Relaxed structures from a DFT study of BuSH adsorbed on bare β-Mo2N(001)

They can include metastable forms and reference structures, such as a clean host or a free molecule. Learned potentials proposed many of the starting structures, and made any amorphous part.

A slab (C4H10Mo64N32S), relaxed in r2SCAN+rVV10 with the first 48 atoms held:
111
Lattice="12.0144 0 0 0 12.0144 0 0 0 27" pbc="T T F"
Mo 3.004 0 5
Mo 9.011 0 5
Mo 0 3.004 5
Mo 6.007 3.004 5
Mo 3.004 6.007 5
Mo 9.011 6.007 5
Mo 0 9.011 5
Mo 6.007 9.011 5
N 4.505 1.502 5.111
N 10.513 1.502 5.111
N 1.502 4.505 5.111
N 7.509 4.505 5.111
N 4.505 7.509 5.111
N 10.513 7.509 5.111
N 1.502 10.513 5.111
N 7.509 10.513 5.111
Mo 0 0 5.221
Mo 6.007 0 5.221
Mo 3.004 3.004 5.221
Mo 9.011 3.004 5.221
Mo 0 6.007 5.221
Mo 6.007 6.007 5.221
Mo 3.004 9.011 5.221
Mo 9.011 9.011 5.221
Mo 1.502 1.502 6.975
Mo 7.509 1.502 6.975
Mo 4.505 4.505 6.975
Mo 10.513 4.505 6.975
Mo 1.502 7.509 6.975
Mo 7.509 7.509 6.975
Mo 4.505 10.513 6.975
Mo 10.513 10.513 6.975
N 3.004 0 7.085
N 9.011 0 7.085
N 0 3.004 7.085
N 6.007 3.004 7.085
N 3.004 6.007 7.085
N 9.011 6.007 7.085
N 0 9.011 7.085
N 6.007 9.011 7.085
Mo 4.505 1.502 7.196
Mo 10.513 1.502 7.196
Mo 1.502 4.505 7.196
Mo 7.509 4.505 7.196
Mo 4.505 7.509 7.196
Mo 10.513 7.509 7.196
Mo 1.502 10.513 7.196
Mo 7.509 10.513 7.196
N 1.503 1.501 9.034
N 7.51 1.502 9.076
N 4.5 4.499 9.079
N 10.514 4.504 9.076
N 1.501 7.509 9.08
N 7.508 7.509 9.089
N 4.505 10.515 9.081
N 10.518 10.521 9.08
Mo 0.021 0.024 9.177
Mo 6.007 0 9.191
Mo 2.987 2.983 9.164
Mo 9.015 3.002 9.183
Mo 0.001 6.005 9.187
Mo 5.999 6 9.192
Mo 3.006 9.01 9.186
Mo 9.015 9.018 9.191
Mo 2.999 0.005 9.32
Mo 0.004 3.003 9.316
Mo 6.004 3.001 9.307
Mo 3.004 6.007 9.306
Mo 9.011 6.009 9.306
Mo 0.001 9.012 9.305
Mo 6.009 9.012 9.31
Mo 9.005 12.011 9.305
Mo 4.508 1.507 10.98
Mo 10.504 1.496 10.969
Mo 1.512 4.51 10.972
Mo 7.514 4.508 10.968
Mo 4.506 7.513 10.969
Mo 10.513 7.505 10.969
Mo 1.496 10.495 10.972
Mo 7.504 10.51 10.968
Mo 1.479 1.505 11.136
Mo 7.495 1.504 11.068
Mo 4.544 4.546 11.068
Mo 10.524 4.513 11.061
Mo 1.503 7.51 11.068
Mo 7.514 7.507 11.075
Mo 4.493 10.524 11.068
Mo 10.482 10.471 11.066
N 3.033 3.026 11.287
N 9.009 3.01 11.349
N 11.996 11.978 11.306
N 0.004 6.011 11.369
N 6.023 6.024 11.386
N 3.007 9.008 11.368
N 8.998 8.998 11.386
N 6.006 12.01 11.373
H 10.68 1.339 13.204
H 8.197 1.214 13.575
S 1.564 1.65 13.637
H 0.024 3.406 13.886
H 9.504 3.353 14.036
H 1.313 0.417 14.124
C 10.807 1.666 14.257
C 0.083 2.441 14.4
C 8.296 1.654 14.58
C 9.58 2.466 14.675
H 10.866 0.726 14.818
H 7.415 2.266 14.772
H 8.296 0.817 15.282
H 0.321 2.62 15.451
H 9.715 2.83 15.7

A slab (C4H10Mo64N32S), relaxed in r2SCAN+rVV10 with the first 48 atoms held:
111
Lattice="12.0144 0 0 0 12.0144 0 0 0 27" pbc="T T F"
Mo 3.004 0 5
Mo 9.011 0 5
Mo 0 3.004 5
Mo 6.007 3.004 5
Mo 3.004 6.007 5
Mo 9.011 6.007 5
Mo 0 9.011 5
Mo 6.007 9.011 5
N 4.505 1.502 5.111
N 10.513 1.502 5.111
N 1.502 4.505 5.111
N 7.509 4.505 5.111
N 4.505 7.509 5.111
N 10.513 7.509 5.111
N 1.502 10.513 5.111
N 7.509 10.513 5.111
Mo 0 0 5.221
Mo 6.007 0 5.221
Mo 3.004 3.004 5.221
Mo 9.011 3.004 5.221
Mo 0 6.007 5.221
Mo 6.007 6.007 5.221
Mo 3.004 9.011 5.221
Mo 9.011 9.011 5.221
Mo 1.502 1.502 6.975
Mo 7.509 1.502 6.975
Mo 4.505 4.505 6.975
Mo 10.513 4.505 6.975
Mo 1.502 7.509 6.975
Mo 7.509 7.509 6.975
Mo 4.505 10.513 6.975
Mo 10.513 10.513 6.975
N 3.004 0 7.085
N 9.011 0 7.085
N 0 3.004 7.085
N 6.007 3.004 7.085
N 3.004 6.007 7.085
N 9.011 6.007 7.085
N 0 9.011 7.085
N 6.007 9.011 7.085
Mo 4.505 1.502 7.196
Mo 10.513 1.502 7.196
Mo 1.502 4.505 7.196
Mo 7.509 4.505 7.196
Mo 4.505 7.509 7.196
Mo 10.513 7.509 7.196
Mo 1.502 10.513 7.196
Mo 7.509 10.513 7.196
N 4.506 10.514 9.031
N 1.503 1.501 9.069
N 7.503 1.497 9.08
N 4.504 4.505 9.08
N 10.512 4.505 9.089
N 1.509 7.516 9.081
N 7.509 7.51 9.082
N 10.515 10.513 9.077
Mo 0.003 -0.001 9.181
Mo 3.001 3.003 9.185
Mo 9.003 2.996 9.195
Mo 0.005 6.013 9.192
Mo 6.006 6.008 9.189
Mo 3.025 9.034 9.178
Mo 9.013 9.011 9.188
Mo 5.987 11.996 9.166
Mo 9.009 -0.001 9.305
Mo 0 3.005 9.308
Mo 6.006 3.003 9.306
Mo 3.005 6.01 9.306
Mo 9.011 6.006 9.31
Mo 0.002 9.011 9.306
Mo 6 9.012 9.318
Mo 3.004 12.011 9.319
Mo 4.517 1.517 10.967
Mo 10.515 1.501 10.97
Mo 1.503 4.503 10.969
Mo 7.511 4.509 10.97
Mo 4.5 7.502 10.977
Mo 10.508 7.508 10.968
Mo 1.497 10.507 10.976
Mo 7.522 10.521 10.97
Mo 1.505 1.506 11.063
Mo 7.544 1.532 11.07
Mo 4.513 4.511 11.068
Mo 10.516 4.502 11.076
Mo 1.464 7.472 11.069
Mo 7.497 7.518 11.069
Mo 4.5 10.503 11.13
Mo 10.498 10.503 11.065
N 6.022 0.019 11.296
N 12.011 -0.001 11.343
N 2.977 8.975 11.31
N 3.005 3.01 11.362
N 9.024 3.016 11.387
N 6.011 6.008 11.371
N 11.999 5.992 11.387
N 9.005 9.005 11.373
H 1.551 1.605 13.528
H 1.816 11.182 13.498
H 3.889 0.773 13.607
S 4.495 10.457 13.643
H 11.486 0.187 13.919
H 5.746 10.86 13.943
C 3.658 11.966 14.297
C 2.162 11.738 14.387
C 1.386 1.033 14.464
C 11.912 0.833 14.691
H 11.377 1.784 14.665
H 1.811 1.672 15.246
H 1.931 11.104 15.248
H 4.088 0.176 15.275
H 11.726 0.365 15.661

A slab (C4H10Mo64N32S), relaxed in r2SCAN+rVV10 with the first 48 atoms held:
111
Lattice="12.0144 0 0 0 12.0144 0 0 0 27" pbc="T T F"
Mo 3.004 0 5
Mo 9.011 0 5
Mo 0 3.004 5
Mo 6.007 3.004 5
Mo 3.004 6.007 5
Mo 9.011 6.007 5
Mo 0 9.011 5
Mo 6.007 9.011 5
N 4.505 1.502 5.111
N 10.513 1.502 5.111
N 1.502 4.505 5.111
N 7.509 4.505 5.111
N 4.505 7.509 5.111
N 10.513 7.509 5.111
N 1.502 10.513 5.111
N 7.509 10.513 5.111
Mo 0 0 5.221
Mo 6.007 0 5.221
Mo 3.004 3.004 5.221
Mo 9.011 3.004 5.221
Mo 0 6.007 5.221
Mo 6.007 6.007 5.221
Mo 3.004 9.011 5.221
Mo 9.011 9.011 5.221
Mo 1.502 1.502 6.975
Mo 7.509 1.502 6.975
Mo 4.505 4.505 6.975
Mo 10.513 4.505 6.975
Mo 1.502 7.509 6.975
Mo 7.509 7.509 6.975
Mo 4.505 10.513 6.975
Mo 10.513 10.513 6.975
N 3.004 0 7.085
N 9.011 0 7.085
N 0 3.004 7.085
N 6.007 3.004 7.085
N 3.004 6.007 7.085
N 9.011 6.007 7.085
N 0 9.011 7.085
N 6.007 9.011 7.085
Mo 4.505 1.502 7.196
Mo 10.513 1.502 7.196
Mo 1.502 4.505 7.196
Mo 7.509 4.505 7.196
Mo 4.505 7.509 7.196
Mo 10.513 7.509 7.196
Mo 1.502 10.513 7.196
Mo 7.509 10.513 7.196
N 4.507 10.514 9.031
N 1.503 1.5 9.076
N 7.503 1.496 9.081
N 4.505 4.505 9.08
N 10.512 4.506 9.089
N 1.508 7.517 9.08
N 7.508 7.511 9.081
N 10.514 10.512 9.077
Mo 3.002 3.003 9.186
Mo 9.002 2.996 9.193
Mo 0.005 6.014 9.191
Mo 6.009 6.008 9.187
Mo 3.024 9.033 9.179
Mo 9.011 9.01 9.188
Mo 0.005 12.013 9.184
Mo 5.99 11.996 9.168
Mo 6.006 3.003 9.306
Mo 12.013 3.004 9.307
Mo 3.005 6.008 9.305
Mo 9.011 6.007 9.31
Mo 6 9.015 9.319
Mo 12.012 9.009 9.305
Mo 3.008 12.01 9.319
Mo 9.01 12.013 9.306
Mo 4.517 1.516 10.968
Mo 10.517 1.503 10.97
Mo 1.502 4.501 10.969
Mo 7.509 4.51 10.971
Mo 4.5 7.492 10.974
Mo 10.507 7.508 10.967
Mo 1.496 10.506 10.974
Mo 7.518 10.52 10.976
Mo 1.511 1.507 11.062
Mo 7.544 1.534 11.07
Mo 4.506 4.504 11.068
Mo 10.515 4.502 11.075
Mo 1.465 7.467 11.066
Mo 7.498 7.519 11.068
Mo 4.498 10.509 11.129
Mo 10.499 10.514 11.068
N 6.023 0.022 11.3
N 12.013 0.004 11.349
N 2.985 8.969 11.308
N 3.005 3.007 11.37
N 9.024 3.017 11.384
N 6.01 6.005 11.369
N 11.998 5.992 11.386
N 9.008 9.007 11.372
H 1.648 10.388 13.284
H 3.112 0.422 13.729
S 4.479 10.449 13.652
H 11.199 10.414 13.694
H 5.509 11.275 13.932
H 0.586 0.5 13.984
C 1.825 10.792 14.303
C 3.149 11.528 14.34
C 11.343 10.905 14.668
C 0.643 11.672 14.684
H 10.49 11.562 14.842
H 1.87 9.903 14.941
H 11.33 10.114 15.422
H 3.428 11.778 15.366
H 0.813 0.086 15.678

A slab (C4H10Mo64N32S), relaxed in r2SCAN+rVV10 with the first 48 atoms held:
111
Lattice="12.0144 0 0 0 12.0144 0 0 0 27" pbc="T T F"
Mo 3.004 0 5
Mo 9.011 0 5
Mo 0 3.004 5
Mo 6.007 3.004 5
Mo 3.004 6.007 5
Mo 9.011 6.007 5
Mo 0 9.011 5
Mo 6.007 9.011 5
N 4.505 1.502 5.111
N 10.513 1.502 5.111
N 1.502 4.505 5.111
N 7.509 4.505 5.111
N 4.505 7.509 5.111
N 10.513 7.509 5.111
N 1.502 10.513 5.111
N 7.509 10.513 5.111
Mo 0 0 5.221
Mo 6.007 0 5.221
Mo 3.004 3.004 5.221
Mo 9.011 3.004 5.221
Mo 0 6.007 5.221
Mo 6.007 6.007 5.221
Mo 3.004 9.011 5.221
Mo 9.011 9.011 5.221
Mo 1.502 1.502 6.975
Mo 7.509 1.502 6.975
Mo 4.505 4.505 6.975
Mo 10.513 4.505 6.975
Mo 1.502 7.509 6.975
Mo 7.509 7.509 6.975
Mo 4.505 10.513 6.975
Mo 10.513 10.513 6.975
N 3.004 0 7.085
N 9.011 0 7.085
N 0 3.004 7.085
N 6.007 3.004 7.085
N 3.004 6.007 7.085
N 9.011 6.007 7.085
N 0 9.011 7.085
N 6.007 9.011 7.085
Mo 4.505 1.502 7.196
Mo 10.513 1.502 7.196
Mo 1.502 4.505 7.196
Mo 7.509 4.505 7.196
Mo 4.505 7.509 7.196
Mo 10.513 7.509 7.196
Mo 1.502 10.513 7.196
Mo 7.509 10.513 7.196
N 4.509 10.511 9.031
N 1.503 1.502 9.083
N 7.503 1.496 9.077
N 4.506 4.507 9.079
N 10.512 4.504 9.088
N 1.51 7.515 9.083
N 7.506 7.51 9.066
N 10.509 10.511 9.081
Mo 12.01 0.001 9.188
Mo 3.006 3.005 9.191
Mo 9.005 2.994 9.191
Mo 0.007 6.011 9.191
Mo 6.006 6.012 9.181
Mo 3.03 9.03 9.179
Mo 9.006 9.009 9.186
Mo 5.989 11.997 9.159
Mo 3.006 -0.001 9.316
Mo 0 3.005 9.309
Mo 6.005 3.002 9.305
Mo 3.005 6.009 9.307
Mo 9.011 6.008 9.307
Mo 0.002 9.014 9.305
Mo 6.004 9.014 9.323
Mo 9.006 12.012 9.305
Mo 4.514 1.501 10.975
Mo 10.518 1.504 10.968
Mo 1.5 4.503 10.968
Mo 7.508 4.506 10.966
Mo 4.506 7.498 10.98
Mo 10.517 7.514 10.967
Mo 1.478 10.505 10.966
Mo 7.512 10.519 10.974
Mo 1.51 1.498 11.069
Mo 7.545 1.543 11.066
Mo 4.492 4.486 11.067
Mo 10.511 4.513 11.074
Mo 1.464 7.479 11.071
Mo 7.521 7.516 11.066
Mo 4.469 10.519 11.128
Mo 10.514 10.525 11.069
N 6.036 0.016 11.283
N 6.011 5.995 11.341
N 2.973 8.986 11.312
N 0.002 0.006 11.375
N 2.998 2.997 11.377
N 9.028 3.019 11.385
N 12.002 5.995 11.386
N 9.019 9.014 11.36
H 5.111 7.909 13.275
H 7.429 7.121 13.377
S 4.347 10.832 13.613
H 6.788 9.599 13.863
H 3.107 11.295 13.873
C 7.631 7.674 14.313
H 8.645 8.068 14.258
C 5.179 8.258 14.324
H 3.114 8.873 14.287
C 6.595 8.762 14.547
C 4.087 9.273 14.576
H 4.98 7.376 14.941
H 7.595 6.906 15.09
H 6.693 9.164 15.562
H 4.06 9.574 15.625

A slab (C4H10Mo64N32S), relaxed in r2SCAN+rVV10 with the first 48 atoms held:
111
Lattice="12.0144 0 0 0 12.0144 0 0 0 27" pbc="T T F"
Mo 3.004 0 5
Mo 9.011 0 5
Mo 0 3.004 5
Mo 6.007 3.004 5
Mo 3.004 6.007 5
Mo 9.011 6.007 5
Mo 0 9.011 5
Mo 6.007 9.011 5
N 4.505 1.502 5.111
N 10.513 1.502 5.111
N 1.502 4.505 5.111
N 7.509 4.505 5.111
N 4.505 7.509 5.111
N 10.513 7.509 5.111
N 1.502 10.513 5.111
N 7.509 10.513 5.111
Mo 0 0 5.221
Mo 6.007 0 5.221
Mo 3.004 3.004 5.221
Mo 9.011 3.004 5.221
Mo 0 6.007 5.221
Mo 6.007 6.007 5.221
Mo 3.004 9.011 5.221
Mo 9.011 9.011 5.221
Mo 1.502 1.502 6.975
Mo 7.509 1.502 6.975
Mo 4.505 4.505 6.975
Mo 10.513 4.505 6.975
Mo 1.502 7.509 6.975
Mo 7.509 7.509 6.975
Mo 4.505 10.513 6.975
Mo 10.513 10.513 6.975
N 3.004 0 7.085
N 9.011 0 7.085
N 0 3.004 7.085
N 6.007 3.004 7.085
N 3.004 6.007 7.085
N 9.011 6.007 7.085
N 0 9.011 7.085
N 6.007 9.011 7.085
Mo 4.505 1.502 7.196
Mo 10.513 1.502 7.196
Mo 1.502 4.505 7.196
Mo 7.509 4.505 7.196
Mo 4.505 7.509 7.196
Mo 10.513 7.509 7.196
Mo 1.502 10.513 7.196
Mo 7.509 10.513 7.196
N 1.501 1.492 9.061
N 7.512 1.505 9.074
N 4.497 4.504 9.085
N 10.502 4.506 9.064
N 1.499 7.5 9.084
N 7.509 7.52 9.082
N 4.514 10.512 9.083
N 10.517 10.514 9.075
Mo 6.025 0.002 9.188
Mo 12.011 0.006 9.16
Mo 2.984 2.996 9.192
Mo 9.015 3.004 9.165
Mo 5.997 6.018 9.185
Mo 12.002 5.994 9.197
Mo 3.013 9.003 9.185
Mo 9.016 9.028 9.192
Mo 3.003 0.002 9.303
Mo 0.016 3.016 9.259
Mo 6.007 3.009 9.306
Mo 3.03 6.034 9.302
Mo 9.01 6.009 9.298
Mo 0.003 9.008 9.307
Mo 6.001 9.006 9.312
Mo 8.988 11.993 9.261
Mo 4.515 1.5 10.98
Mo 10.552 1.537 11.026
Mo 1.456 4.454 11.01
Mo 7.501 4.499 10.97
Mo 4.499 7.503 10.976
Mo 10.512 7.521 10.984
Mo 1.497 10.509 10.976
Mo 7.512 10.517 10.992
Mo 7.495 1.446 11.067
Mo 1.484 1.609 11.085
Mo 4.554 4.524 11.07
Mo 10.626 4.47 11.081
Mo 7.51 7.475 11.066
Mo 1.523 7.564 11.069
Mo 4.47 10.523 11.068
Mo 10.452 10.508 11.067
N 3.083 3.022 11.335
N 8.964 3.038 11.277
N 0.021 6.084 11.333
N 0.037 11.973 11.27
H 9.059 0.047 11.364
N 6.006 6.027 11.391
N 3.026 9.014 11.387
N 8.981 8.986 11.376
N 5.981 11.987 11.371
S 0 3.013 12.651
H 10.08 4.994 13.558
H 11.034 7.307 13.641
H 0.58 5.413 14.076
H 9.377 7.26 14.273
C 10.398 6.915 14.449
C 0.021 3.385 14.483
C 10.479 5.399 14.504
C 11.893 4.877 14.729
H 0.975 2.995 14.839
H 11.222 2.809 14.928
H 9.815 5.008 15.284
H 10.757 7.374 15.374
H 0.19 5.095 15.758

A slab (C4H10Mo64N32S), relaxed in r2SCAN+rVV10 with the first 48 atoms held:
111
Lattice="12.0144 0 0 0 12.0144 0 0 0 27" pbc="T T F"
Mo 3.004 0 5
Mo 9.011 0 5
Mo 0 3.004 5
Mo 6.007 3.004 5
Mo 3.004 6.007 5
Mo 9.011 6.007 5
Mo 0 9.011 5
Mo 6.007 9.011 5
N 4.505 1.502 5.111
N 10.513 1.502 5.111
N 1.502 4.505 5.111
N 7.509 4.505 5.111
N 4.505 7.509 5.111
N 10.513 7.509 5.111
N 1.502 10.513 5.111
N 7.509 10.513 5.111
Mo 0 0 5.221
Mo 6.007 0 5.221
Mo 3.004 3.004 5.221
Mo 9.011 3.004 5.221
Mo 0 6.007 5.221
Mo 6.007 6.007 5.221
Mo 3.004 9.011 5.221
Mo 9.011 9.011 5.221
Mo 1.502 1.502 6.975
Mo 7.509 1.502 6.975
Mo 4.505 4.505 6.975
Mo 10.513 4.505 6.975
Mo 1.502 7.509 6.975
Mo 7.509 7.509 6.975
Mo 4.505 10.513 6.975
Mo 10.513 10.513 6.975
N 3.004 0 7.085
N 9.011 0 7.085
N 0 3.004 7.085
N 6.007 3.004 7.085
N 3.004 6.007 7.085
N 9.011 6.007 7.085
N 0 9.011 7.085
N 6.007 9.011 7.085
Mo 4.505 1.502 7.196
Mo 10.513 1.502 7.196
Mo 1.502 4.505 7.196
Mo 7.509 4.505 7.196
Mo 4.505 7.509 7.196
Mo 10.513 7.509 7.196
Mo 1.502 10.513 7.196
Mo 7.509 10.513 7.196
N 1.502 1.51 9.084
N 7.505 1.492 9.088
N 4.508 4.503 9.07
N 10.521 4.504 9.082
N 1.501 7.51 9.07
N 7.507 7.495 9.068
Mo 3.005 9.007 9.147
N 4.495 10.511 9.063
N 10.5 10.509 9.088
Mo 12.005 0.011 9.186
Mo 3.006 3.02 9.189
Mo 9.018 2.996 9.191
Mo 0.018 6.01 9.187
Mo 6.006 6.004 9.153
Mo 8.99 9 9.202
Mo 5.998 11.993 9.199
Mo 9.025 0.014 9.31
Mo 6.012 3.001 9.307
Mo 12.009 2.997 9.313
Mo 2.965 5.968 9.252
Mo 9.01 6.006 9.3
Mo 6.024 9.031 9.26
Mo 12.01 9.014 9.305
Mo 3.006 12.012 9.305
Mo 4.505 1.508 10.98
Mo 10.508 1.496 10.976
Mo 1.505 4.51 10.992
Mo 7.499 4.497 10.981
Mo 10.518 7.508 10.974
Mo 4.55 7.557 11.017
Mo 1.496 10.507 10.975
Mo 7.479 10.489 11.002
Mo 1.511 1.466 11.069
Mo 7.526 1.552 11.073
Mo 4.439 4.494 11.062
Mo 10.485 4.513 11.067
Mo 1.499 7.447 11.063
Mo 7.492 7.646 11.085
Mo 4.617 10.493 11.088
Mo 10.574 10.526 11.073
N 6.045 5.965 11.249
N 6.031 0.071 11.348
N 2.959 9.051 11.253
N 0.003 0.023 11.388
N 2.977 2.974 11.373
N 9.036 3.001 11.391
N 11.987 5.986 11.374
H 3.054 6.054 11.361
N 9.089 9.045 11.354
S 5.929 8.91 12.667
H 7.007 4.627 13.508
H 7.898 6.973 13.594
H 5.376 6.431 13.965
H 8.645 4.693 14.198
C 7.607 4.995 14.357
C 7.469 6.501 14.494
C 5.835 8.456 14.478
C 6.027 6.962 14.673
H 4.849 8.791 14.8
H 6.6 9.044 14.989
H 7.232 4.468 15.239
H 8.078 6.866 15.329
H 5.675 6.69 15.675

A slab (C4H10Mo64N32S), relaxed in rev-vdW-DF2 with the first 48 atoms held:
111
Lattice="12.0456 0 0 0 12.0456 0 0 0 27.0702" pbc="T T F"
Mo 3.012 0 5.013
Mo 9.034 0 5.013
Mo 0 3.012 5.013
Mo 6.023 3.012 5.013
Mo 3.012 6.023 5.013
Mo 9.034 6.023 5.013
Mo 0 9.034 5.013
Mo 6.023 9.034 5.013
N 4.517 1.506 5.124
N 10.54 1.506 5.124
N 1.506 4.517 5.124
N 7.529 4.517 5.124
N 4.517 7.529 5.124
N 10.54 7.529 5.124
N 1.506 10.54 5.124
N 7.529 10.54 5.124
Mo 0 0 5.235
Mo 6.023 0 5.235
Mo 3.012 3.012 5.235
Mo 9.034 3.012 5.235
Mo 0 6.023 5.235
Mo 6.023 6.023 5.235
Mo 3.012 9.034 5.235
Mo 9.034 9.034 5.235
Mo 1.506 1.506 6.993
Mo 7.529 1.506 6.993
Mo 4.517 4.517 6.993
Mo 10.54 4.517 6.993
Mo 1.506 7.529 6.993
Mo 7.529 7.529 6.993
Mo 4.517 10.54 6.993
Mo 10.54 10.54 6.993
N 3.012 0 7.103
N 9.034 0 7.103
N 0 3.012 7.103
N 6.023 3.012 7.103
N 3.012 6.023 7.103
N 9.034 6.023 7.103
N 0 9.034 7.103
N 6.023 9.034 7.103
Mo 4.517 1.506 7.215
Mo 10.54 1.506 7.215
Mo 1.506 4.517 7.215
Mo 7.529 4.517 7.215
Mo 4.517 7.529 7.215
Mo 10.54 7.529 7.215
Mo 1.506 10.54 7.215
Mo 7.529 10.54 7.215
N 1.506 1.504 9.06
N 7.529 1.506 9.104
N 4.513 4.512 9.105
N 10.541 4.516 9.104
N 1.505 7.528 9.105
N 7.528 7.528 9.112
N 4.516 10.542 9.108
N 10.543 10.546 9.106
Mo 0.018 0.02 9.201
Mo 6.02 0 9.212
Mo 2.997 2.992 9.192
Mo 9.038 3.011 9.21
Mo 0 6.021 9.209
Mo 6.017 6.017 9.213
Mo 3.014 9.034 9.208
Mo 9.038 9.039 9.212
Mo 3.007 0.005 9.339
Mo 0.004 3.011 9.335
Mo 6.02 3.009 9.327
Mo 3.011 6.021 9.325
Mo 9.034 6.024 9.327
Mo 0.002 9.035 9.325
Mo 6.024 9.035 9.329
Mo 9.03 12.043 9.324
Mo 4.522 1.509 11.018
Mo 10.532 1.499 11.007
Mo 1.512 4.523 11.012
Mo 7.532 4.519 11.009
Mo 4.517 7.531 11.009
Mo 10.539 7.525 11.01
Mo 1.502 10.522 11.011
Mo 7.525 10.537 11.007
Mo 7.519 1.506 11.1
Mo 10.549 4.523 11.097
Mo 4.548 4.55 11.101
Mo 1.506 7.528 11.101
Mo 7.532 7.527 11.107
Mo 4.509 10.547 11.102
Mo 10.515 10.505 11.099
Mo 1.49 1.509 11.164
N 3.037 3.032 11.318
N 12.031 12.014 11.329
N 9.033 3.016 11.378
N 0.002 6.027 11.387
N 6.035 6.035 11.401
N 3.015 9.031 11.386
N 9.024 9.024 11.402
N 6.023 12.042 11.391
H 10.732 1.355 13.253
H 8.224 1.207 13.702
S 1.621 1.624 13.67
H 0.073 3.386 13.972
H 1.363 0.368 14.129
H 9.558 3.316 14.215
C 10.89 1.626 14.327
C 0.139 2.403 14.468
C 8.385 1.572 14.736
H 10.971 0.652 14.842
C 9.666 2.397 14.819
H 7.504 2.159 15.028
H 8.436 0.679 15.378
H 0.396 2.56 15.527
H 9.834 2.724 15.86

A slab (C4H10Mo64N32S), relaxed in vdW-DF2 with the first 48 atoms held:
111
Lattice="12.3616 0 0 0 12.3616 0 0 0 27.7803" pbc="T T F"
Mo 3.091 0 5.144
Mo 9.271 0 5.144
Mo 0 3.091 5.144
Mo 6.181 3.091 5.144
Mo 3.091 6.181 5.144
Mo 9.271 6.181 5.144
Mo 0 9.271 5.144
Mo 6.181 9.271 5.144
N 4.635 1.545 5.259
N 10.817 1.545 5.259
N 1.545 4.635 5.259
N 7.726 4.635 5.259
N 4.635 7.726 5.259
N 10.817 7.726 5.259
N 1.545 10.817 5.259
N 7.726 10.817 5.259
Mo 0 0 5.372
Mo 6.181 0 5.372
Mo 3.091 3.091 5.372
Mo 9.271 3.091 5.372
Mo 0 6.181 5.372
Mo 6.181 6.181 5.372
Mo 3.091 9.271 5.372
Mo 9.271 9.271 5.372
Mo 1.545 1.545 7.177
Mo 7.726 1.545 7.177
Mo 4.635 4.635 7.177
Mo 10.817 4.635 7.177
Mo 1.545 7.726 7.177
Mo 7.726 7.726 7.177
Mo 4.635 10.817 7.177
Mo 10.817 10.817 7.177
N 3.091 0 7.29
N 9.271 0 7.29
N 0 3.091 7.29
N 6.181 3.091 7.29
N 3.091 6.181 7.29
N 9.271 6.181 7.29
N 0 9.271 7.29
N 6.181 9.271 7.29
Mo 4.635 1.545 7.404
Mo 10.817 1.545 7.404
Mo 1.545 4.635 7.404
Mo 7.726 4.635 7.404
Mo 4.635 7.726 7.404
Mo 10.817 7.726 7.404
Mo 1.545 10.817 7.404
Mo 7.726 10.817 7.404
N 1.546 1.545 9.308
N 7.727 1.545 9.358
Mo 3.072 3.068 9.436
N 4.628 4.626 9.358
N 10.819 4.633 9.358
N 1.545 7.726 9.358
N 7.724 7.725 9.37
N 4.634 10.819 9.362
N 10.825 10.827 9.363
Mo 0.026 0.029 9.463
Mo 6.178 -0.001 9.464
Mo 9.275 3.09 9.463
Mo 0 6.179 9.461
Mo 6.172 6.172 9.467
Mo 3.093 9.272 9.458
Mo 9.276 9.277 9.464
Mo 3.085 0.004 9.632
Mo 0.004 3.089 9.63
Mo 6.18 3.091 9.615
Mo 3.093 6.182 9.614
Mo 9.272 6.183 9.617
Mo 6.182 9.272 9.62
Mo 12.359 9.269 9.614
Mo 9.265 12.354 9.614
Mo 10.8 1.537 11.315
Mo 4.643 1.558 11.323
Mo 1.56 4.642 11.319
Mo 7.735 4.633 11.318
Mo 4.632 7.734 11.318
Mo 10.817 7.721 11.318
Mo 1.538 10.791 11.32
Mo 7.722 10.817 11.318
Mo 7.71 1.542 11.407
Mo 10.832 4.64 11.407
Mo 4.685 4.688 11.41
Mo 1.544 7.719 11.409
Mo 7.729 7.725 11.418
Mo 4.627 10.831 11.412
Mo 10.779 10.771 11.41
Mo 1.523 1.529 11.475
N 3.118 3.115 11.605
N 12.332 12.321 11.643
N 9.269 3.094 11.689
N 0.001 6.183 11.697
N 6.201 6.201 11.717
N 3.093 9.267 11.69
N 9.255 9.255 11.715
N 6.18 12.358 11.701
H 11.093 1.546 13.793
S 1.734 1.588 14.078
H 8.544 1.593 14.371
H 1.404 0.342 14.496
H 0.291 3.448 14.491
C 11.313 1.762 14.852
H 10.084 3.543 14.86
C 0.308 2.461 14.959
H 11.356 0.788 15.353
C 8.809 1.873 15.397
C 10.161 2.611 15.431
H 8.007 2.502 15.789
H 8.844 0.955 15.991
H 0.617 2.571 15.999
H 10.4 2.892 16.463
